Relaxed structures: Cu3Al with Zn on 2 of 6 Al sites

The cell and atoms relaxed within their starting symmetry. The learned potential PET-MAD chose the sites of any additives.

The crystal (Al4Cu18Zn2), relaxed in r2SCAN:
{"group": "P-1", "cell": {"a": 6.108, "b": 6.648, "c": 7.985, "alpha": 80.31, "beta": 87.46, "gamma": 64.28}, "sites": [["Al", "2i", 0.2219, 0.6394, 0.1107], ["Al", "2i", 0.446, 0.0275, 0.2228], ["Cu", "2i", 0.0284, 0.361, 0.139], ["Cu", "2i", 0.0541, 0.9734, 0.2764], ["Cu", "2i", 0.1373, 0.3062, 0.6947], ["Cu", "2i", 0.195, 0.0266, 0.972], ["Cu", "2i", 0.2813, 0.3599, 0.3898], ["Cu", "2i", 0.3056, 0.9718, 0.5271], ["Cu", "2i", 0.3607, 0.6946, 0.8057], ["Cu", "2i", 0.3856, 0.3072, 0.9428], ["Cu", "2i", 0.4731, 0.6388, 0.3608], ["Zn", "2i", 0.1113, 0.6943, 0.5555]]}
